Relaxed structures: Pnma IrSi(011) on Pnma Ni2Si(100)

2 cells of IrSi(011) on 3 of Ni2Si(100), with [01-1] along [001]; the film is strained by +0.3% and −0.6% in the plane and +0.7% along its normal. The learned potential PET-MAD placed the film on the substrate, for up to three pairs of terminations. DFT then relaxed up to 6 Å on each side of the interface, with the rest of the substrate held and the rest of the film rigid, and the same atoms of each slab alone.

The interface (32 Ir, 60 Ni and 62 Si atoms), relaxed in r2SCAN+rVV10:
154
Lattice="0 6.9961 0 -11.094 0 0 0 0 35.84" pbc="T T F"
Ni -10.17 0.457 6.64
Ni -6.472 0.457 6.64
Ni -2.774 0.457 6.64
Si -10.169 2.733 6.725
Si -6.471 2.733 6.725
Si -2.773 2.733 6.725
Si -8.321 6.284 7.104
Si -4.623 6.284 7.104
Si -0.925 6.284 7.104
Ni -8.321 3.982 7.234
Ni -4.623 3.982 7.234
Ni -0.925 3.982 7.234
Ni -8.321 1.614 7.796
Ni -4.623 1.614 7.796
Ni -0.925 1.614 7.796
Ni -10.169 5.438 8.197
Ni -6.471 5.438 8.197
Ni -2.773 5.438 8.197
Si -10.168 0.747 8.957
Si -6.47 0.747 8.957
Si -2.772 0.747 8.957
Ni -10.169 3.05 8.996
Ni -6.471 3.05 8.996
Ni -2.773 3.05 8.996
Si -8.319 4.261 9.504
Si -4.621 4.261 9.504
Si -0.923 4.261 9.504
Ni -8.32 6.555 9.582
Ni -4.622 6.555 9.582
Ni -0.924 6.555 9.582
Ni -8.321 1.965 10.29
Ni -4.623 1.965 10.29
Ni -0.925 1.965 10.29
Ni -10.17 4.97 10.694
Ni -6.472 4.97 10.694
Ni -2.774 4.97 10.694
Ni -10.17 0.415 11.267
Ni -6.472 0.415 11.267
Ni -2.774 0.415 11.267
Si -10.169 2.7 11.473
Si -6.471 2.7 11.473
Si -2.773 2.7 11.473
Si -8.32 6.198 11.877
Si -4.622 6.198 11.877
Si -0.924 6.198 11.877
Ni -8.32 3.917 12.063
Ni -4.622 3.917 12.063
Ni -0.924 3.917 12.063
Ni -8.322 1.409 12.745
Ni -4.635 1.415 12.733
Ni -0.918 1.409 12.752
Ni -10.187 5.589 13.144
Ni -6.477 5.593 13.117
Ni -2.756 5.581 13.156
Ni -10.175 3.072 13.722
Ni -6.474 3.083 13.688
Ni -2.778 3.083 13.7
Si -10.176 0.811 14.044
Si -2.773 0.828 14.005
Si -6.474 0.83 14.062
Si -0.939 4.284 14.343
Si -8.316 4.242 14.384
Si -4.629 4.253 14.374
Ni -4.613 6.569 14.531
Ni -8.332 6.555 14.571
Ni -0.936 6.568 14.634
Ni -8.309 2.022 15.188
Ni -4.617 2.053 15.177
Ni -0.952 2.098 15.22
Ni -10.204 4.952 15.52
Ni -6.468 5.027 15.474
Ni -2.762 4.921 15.588
Ni -2.758 0.451 16.222
Ni -10.211 0.386 16.276
Ni -6.481 0.512 16.301
Si -10.171 2.696 16.542
Si -2.752 2.706 16.771
Ni -8.322 3.931 16.779
Si -4.632 6.231 16.782
Ni -4.667 3.899 16.867
Si -8.29 6.243 16.874
Ni -0.904 3.956 17.003
Si -0.997 6.248 17.01
Si -6.552 2.652 17.289
Ni -4.536 1.489 17.6
Ni -8.482 1.461 17.669
Ni -0.884 1.535 17.694
Ni -6.473 5.271 17.79
Ni -10.104 5.359 17.886
Ni -2.898 5.382 17.98
Si -10.104 0.289 19.078
Si -10.942 3.547 19.06
Si -5.212 3.826 19.146
Si -4.503 0.03 19.246
Ir -6.369 1.704 19.596
Ir -0.872 5.657 19.699
Ir -3.564 2.193 19.983
Ir -9.079 2.321 20.018
Ir -6.355 5.792 20.187
Ir -0.722 1.636 20.283
Ir -9.196 5.217 20.277
Ir -3.59 5.16 20.411
Si -8.084 0.276 20.793
Si -1.805 3.689 20.821
Si -2.495 0.199 20.887
Si -7.282 3.653 20.854
Si -4.666 1.631 21.943
Si -10.913 5.141 21.908
Si -10.125 1.591 22.012
Si -5.336 5.059 22.125
Ir -6.384 0.173 22.734
Ir -9.102 3.62 22.74
Ir -0.817 0.145 22.804
Ir -3.542 3.585 22.773
Ir -0.777 3.13 22.921
Ir -9.141 6.608 22.959
Ir -3.6 6.601 23.002
Ir -6.33 3.109 23.055
Si -8.112 1.641 23.775
Si -2.553 1.646 23.775
Si -7.392 5.136 23.788
Si -1.805 5.133 23.773
Si -10.116 3.008 24.81
Si -4.569 3.008 24.81
Si -10.888 6.508 24.811
Si -5.341 6.508 24.811
Ir -6.325 1.522 25.647
Ir -0.778 1.522 25.647
Ir -9.132 5.018 25.641
Ir -3.585 5.018 25.641
Ir -9.111 1.034 25.836
Ir -3.564 1.034 25.836
Ir -6.347 4.535 25.836
Ir -0.8 4.535 25.836
Si -8.088 3.037 26.625
Si -2.541 3.037 26.625
Si -7.369 6.534 26.631
Si -1.822 6.534 26.631
Si -10.837 0.977 27.776
Si -5.29 0.977 27.776
Si -10.164 4.479 27.77
Si -4.617 4.479 27.77
Ir -6.415 3.02 28.422
Ir -0.868 3.02 28.422
Ir -9.037 6.52 28.434
Ir -3.49 6.52 28.434
Ir -9.131 2.455 28.649
Ir -3.584 2.455 28.649
Ir -6.321 5.956 28.653
Ir -0.774 5.956 28.653
Si -7.315 0.998 29.285
Si -1.768 0.998 29.285
Si -8.135 4.492 29.284
Si -2.588 4.492 29.284

The strained slab of Pnma IrSi(011) alone (32 Ir and 32 Si atoms), relaxed in r2SCAN+rVV10:
64
Lattice="0 6.9961 0 -11.094 0 0 0 0 23.04" pbc="T T F"
Si -10.148 0.203 6.566
Si -4.601 0.203 6.566
Si -10.926 3.701 6.567
Si -5.379 3.701 6.567
Ir -9.115 2.226 7.176
Ir -3.568 2.226 7.176
Ir -6.413 5.724 7.177
Ir -0.866 5.724 7.177
Ir -6.3 1.686 7.442
Ir -0.753 1.686 7.441
Ir -9.227 5.184 7.443
Ir -3.68 5.184 7.443
Si -8.095 0.229 8.059
Si -2.548 0.229 8.059
Si -7.432 3.726 8.059
Si -1.885 3.726 8.06
Si -10.155 1.69 9.212
Si -4.608 1.69 9.212
Si -10.919 5.188 9.213
Si -5.372 5.188 9.213
Ir -6.391 0.218 10.024
Ir -0.844 0.218 10.024
Ir -9.137 3.715 10.023
Ir -3.59 3.715 10.023
Ir -6.361 3.198 10.216
Ir -0.814 3.198 10.216
Ir -9.166 6.696 10.213
Ir -3.619 6.696 10.213
Si -8.136 1.724 11
Si -2.588 1.724 11
Si -7.393 5.223 10.999
Si -1.846 5.223 10.999
Si -10.152 3.087 12.041
Si -4.605 3.087 12.041
Si -10.924 6.587 12.041
Si -5.377 6.587 12.041
Ir -6.361 1.601 12.877
Ir -0.814 1.601 12.877
Ir -9.167 5.098 12.871
Ir -3.62 5.098 12.871
Ir -9.147 1.113 13.066
Ir -3.6 1.113 13.066
Ir -6.383 4.614 13.066
Ir -0.836 4.614 13.066
Si -8.124 3.116 13.855
Si -2.577 3.116 13.855
Si -7.405 6.613 13.861
Si -1.858 6.613 13.861
Si -10.873 1.056 15.006
Si -5.326 1.056 15.006
Si -10.199 4.558 15
Si -4.652 4.558 15
Ir -6.451 3.099 15.652
Ir -0.904 3.099 15.652
Ir -9.073 6.599 15.664
Ir -3.526 6.599 15.664
Ir -9.167 2.534 15.879
Ir -3.62 2.534 15.879
Ir -6.357 6.035 15.883
Ir -0.81 6.035 15.883
Si -7.351 1.078 16.516
Si -1.804 1.078 16.516
Si -8.171 4.571 16.514
Si -2.624 4.571 16.514

The interface (32 Ir, 60 Ni and 62 Si atoms), relaxed in r2SCAN+rVV10:
154
Lattice="0 6.9961 0 -11.094 0 0 0 0 35.84" pbc="T T F"
Ni -10.169 4.843 6.605
Ni -6.471 4.843 6.605
Ni -2.773 4.843 6.605
Ni -10.167 0.346 7.224
Ni -6.47 0.346 7.224
Ni -2.772 0.346 7.224
Si -10.167 2.627 7.258
Si -6.469 2.627 7.258
Si -2.771 2.627 7.258
Si -8.318 6.073 7.309
Si -4.62 6.073 7.309
Si -0.922 6.073 7.309
Ni -8.319 3.864 7.915
Ni -4.621 3.864 7.915
Ni -0.923 3.864 7.915
Ni -8.319 1.465 8.382
Ni -4.621 1.465 8.382
Ni -0.923 1.465 8.382
Ni -10.167 5.466 8.906
Ni -6.469 5.466 8.906
Ni -2.771 5.466 8.906
Ni -10.169 3.023 9.548
Ni -6.471 3.023 9.548
Ni -2.773 3.023 9.548
Si -10.167 0.732 9.585
Si -6.469 0.732 9.585
Si -2.771 0.732 9.585
Si -8.319 4.254 10.148
Si -4.621 4.254 10.148
Si -0.923 4.254 10.148
Ni -8.319 6.543 10.234
Ni -4.621 6.543 10.234
Ni -0.923 6.543 10.234
Ni -8.322 1.973 10.879
Ni -4.624 1.973 10.879
Ni -0.926 1.973 10.879
Ni -10.17 4.97 11.321
Ni -6.472 4.97 11.321
Ni -2.774 4.97 11.321
Ni -10.169 0.418 11.9
Ni -6.471 0.418 11.9
Ni -2.773 0.418 11.9
Si -10.169 2.7 12.086
Si -6.471 2.7 12.086
Si -2.773 2.7 12.086
Si -8.32 6.198 12.49
Si -4.622 6.198 12.49
Si -0.924 6.198 12.49
Ni -8.32 3.917 12.676
Ni -4.622 3.917 12.676
Ni -0.924 3.917 12.676
Ni -8.377 1.44 13.303
Ni -4.517 1.43 13.35
Ni -0.949 1.401 13.385
Ni -6.466 5.548 13.736
Ni -10.19 5.647 13.784
Ni -2.761 5.635 13.801
Si -6.457 0.787 14.329
Ni -10.198 3.155 14.269
Ni -6.456 3.101 14.355
Ni -2.731 3.121 14.365
Si -10.189 0.871 14.68
Si -2.741 0.849 14.764
Si -8.371 4.361 14.929
Si -0.936 4.398 14.914
Si -4.569 4.326 14.985
Ni -8.347 6.609 15.154
Ni -4.59 6.59 15.236
Ni -0.915 6.646 15.346
Ni -8.404 2.138 15.634
Ni -4.594 2.074 15.777
Ni -0.774 2.207 15.828
Ni -6.436 5.087 16.156
Ni -10.336 4.955 16.278
Ni -2.669 5.104 16.324
Ni -6.509 0.556 16.497
Si -2.682 2.805 16.879
Ni -10.107 0.427 16.968
Si -6.455 2.857 16.95
Ni -2.855 0.517 17.077
Ni -8.318 4.036 17.241
Si -10.186 2.792 17.347
Ni -4.574 4 17.383
Si -8.108 6.296 17.474
Si -0.916 6.243 17.642
Si -4.926 6.331 17.571
Ni -8.138 1.639 17.93
Ni -1.048 3.976 17.904
Ni -0.851 1.522 18.335
Ni -5.836 1.381 18.613
Si -3.722 1.489 19.013
Si -3.165 4.66 19.023
Si -8.822 4.721 19.264
Si -9.697 1.354 19.365
Ir -10.665 6.264 19.721
Ir -2.276 6.765 19.726
Ir -7.843 6.827 19.899
Ir -5.014 3.404 20.033
Ir -5.018 6.312 19.976
Ir -10.629 3.39 20.093
Ir -7.842 2.817 20.277
Ir -2.227 2.806 20.305
Si -6.005 1.311 20.93
Si -6.751 4.872 20.854
Si -1.25 4.906 20.89
Si -0.522 1.192 20.971
Si -3.281 6.308 21.897
Si -3.979 2.738 22.017
Si -8.829 6.267 21.996
Si -9.536 2.72 22.071
Ir -7.754 1.242 22.747
Ir -10.587 4.811 22.686
Ir -5.027 4.801 22.685
Ir -2.218 1.282 22.802
Ir -4.986 0.781 23.031
Ir -7.807 4.236 22.979
Ir -2.257 4.282 22.977
Ir -10.542 0.79 23.109
Si -6.019 2.816 23.805
Si -0.503 2.836 23.818
Si -6.762 6.278 23.797
Si -1.24 6.297 23.803
Si -8.778 0.736 24.845
Si -3.231 0.736 24.845
Si -9.55 4.236 24.846
Si -4.003 4.236 24.846
Ir -7.794 2.747 25.676
Ir -2.247 2.747 25.676
Ir -10.534 6.246 25.682
Ir -4.988 6.246 25.682
Ir -10.556 2.263 25.871
Ir -5.009 2.263 25.871
Ir -7.774 5.758 25.871
Ir -2.227 5.758 25.871
Si -6.751 0.765 26.66
Si -1.204 0.765 26.66
Si -6.032 4.262 26.666
Si -0.485 4.262 26.666
Si -8.826 2.207 27.804
Si -3.279 2.207 27.804
Si -9.499 5.701 27.811
Si -3.952 5.701 27.811
Ir -10.625 0.748 28.457
Ir -5.078 0.748 28.457
Ir -7.699 4.248 28.469
Ir -2.152 4.248 28.469
Ir -7.794 0.183 28.683
Ir -2.247 0.183 28.683
Ir -10.53 3.684 28.688
Ir -4.983 3.684 28.688
Si -6.798 2.22 29.319
Si -1.251 2.22 29.319
Si -5.977 5.723 29.32
Si -0.43 5.723 29.32

The interface (32 Ir, 60 Ni and 62 Si atoms), relaxed in r2SCAN+rVV10:
154
Lattice="0 6.9961 0 -11.094 0 0 0 0 35.84" pbc="T T F"
Ni -8.318 1.722 6.548
Ni -4.62 1.722 6.548
Ni -0.922 1.722 6.548
Ni -10.168 4.984 6.833
Ni -6.47 4.984 6.833
Ni -2.772 4.984 6.833
Si -10.168 2.739 7.384
Si -6.47 2.739 7.384
Si -2.772 2.739 7.384
Si -8.319 6.193 7.479
Si -4.62 6.193 7.479
Si -0.922 6.193 7.479
Ni -10.168 0.436 7.597
Ni -6.47 0.436 7.597
Ni -2.772 0.436 7.597
Ni -8.318 3.917 8.088
Ni -4.62 3.917 8.088
Ni -0.922 3.917 8.088
Ni -8.319 1.501 8.865
Ni -4.621 1.501 8.865
Ni -0.923 1.501 8.865
Ni -10.167 5.511 9.189
Ni -6.469 5.511 9.189
Ni -2.771 5.511 9.189
Ni -10.168 3.04 9.75
Ni -6.471 3.04 9.75
Ni -2.772 3.04 9.75
Si -10.168 0.74 9.976
Si -6.47 0.74 9.976
Si -2.772 0.74 9.976
Si -8.319 4.264 10.357
Si -4.621 4.264 10.357
Si -0.923 4.264 10.357
Ni -8.319 6.542 10.61
Ni -4.621 6.542 10.61
Ni -0.923 6.542 10.61
Ni -8.322 2.028 11.233
Ni -4.624 2.028 11.233
Ni -0.926 2.028 11.233
Ni -10.169 4.943 11.619
Ni -6.471 4.943 11.619
Ni -2.773 4.943 11.619
Ni -10.169 0.418 12.249
Ni -6.471 0.418 12.249
Ni -2.773 0.418 12.249
Si -10.169 2.7 12.435
Si -6.471 2.7 12.435
Si -2.773 2.7 12.435
Si -8.335 6.196 12.841
Si -0.919 6.194 12.84
Si -4.616 6.201 12.854
Ni -8.325 3.906 13.031
Ni -4.623 3.919 13.041
Ni -0.915 3.912 13.065
Ni -4.612 1.443 13.643
Ni -8.344 1.424 13.688
Ni -0.914 1.417 13.676
Ni -6.494 5.564 14.042
Ni -10.181 5.569 14.105
Ni -2.748 5.569 14.07
Ni -10.154 3.078 14.717
Ni -6.482 3.082 14.681
Ni -2.753 3.11 14.681
Si -6.473 0.802 14.888
Si -2.766 0.827 14.934
Si -10.181 0.797 14.985
Si -8.333 4.325 15.262
Si -4.626 4.283 15.304
Si -0.91 4.304 15.354
Ni -4.614 6.581 15.419
Ni -8.335 6.597 15.535
Ni -0.945 6.595 15.583
Ni -4.597 2.033 16.053
Ni -0.915 2.061 16.12
Ni -8.281 2.041 16.181
Ni -2.769 5.026 16.537
Ni -6.465 5.128 16.457
Ni -10.261 5.157 16.616
Ni -6.363 0.629 17.129
Ni -2.851 0.435 17.212
Ni -10.102 0.548 17.296
Si -2.717 2.727 17.353
Si -10.257 2.789 17.429
Ni -8.367 4.089 17.511
Ni -4.672 3.87 17.6
Si -4.738 6.181 17.674
Si -8.056 6.332 17.792
Si -6.604 2.777 17.872
Ni -0.963 4.004 17.884
Si -0.939 6.309 17.867
Si -9.938 4.801 19.076
Si -9.099 1.29 19.233
Si -3.587 1.308 19.175
Si -4.372 4.786 19.563
Ir -2.498 6.277 19.747
Ir -2.559 3.32 19.931
Ir -10.886 6.876 19.947
Ir -5.372 2.729 19.999
Ir -10.893 2.793 19.987
Ir -8.105 3.317 19.982
Ir -5.342 6.876 20.005
Ir -8.131 6.283 20.141
Si -1.609 1.258 20.901
Si -0.763 4.802 20.917
Si -7.156 1.321 20.961
Si -6.383 4.773 20.984
Si -9.219 2.833 22.007
Si -3.627 2.82 22.021
Si -9.87 6.304 22.04
Si -4.318 6.337 22.073
Ir -2.564 4.856 22.642
Ir -10.946 1.343 22.678
Ir -5.391 1.366 22.693
Ir -8.13 4.836 22.754
Ir -8.166 0.862 23.098
Ir -2.615 0.872 23.1
Ir -10.911 4.374 23.114
Ir -5.347 4.381 23.141
Si -7.127 2.893 23.847
Si -1.572 2.906 23.84
Si -6.396 6.412 23.85
Si -0.849 6.407 23.844
Si -9.916 0.867 24.884
Si -4.369 0.867 24.884
Si -9.144 4.363 24.883
Si -3.597 4.363 24.883
Ir -10.9 2.877 25.719
Ir -5.353 2.877 25.719
Ir -8.159 6.373 25.713
Ir -2.613 6.373 25.713
Ir -8.139 2.388 25.908
Ir -2.592 2.388 25.908
Ir -10.922 5.889 25.908
Ir -5.375 5.889 25.908
Si -6.397 0.892 26.703
Si -0.851 0.892 26.703
Si -7.116 4.392 26.697
Si -1.569 4.392 26.697
Si -9.865 2.332 27.848
Si -4.318 2.332 27.848
Si -9.192 5.834 27.842
Si -3.645 5.834 27.842
Ir -8.065 0.879 28.506
Ir -2.518 0.879 28.506
Ir -10.99 4.375 28.494
Ir -5.443 4.375 28.494
Ir -10.896 0.314 28.725
Ir -5.349 0.314 28.725
Ir -8.159 3.81 28.721
Ir -2.612 3.81 28.721
Si -6.343 2.353 29.358
Si -0.796 2.353 29.358
Si -7.163 5.847 29.356
Si -1.616 5.847 29.356
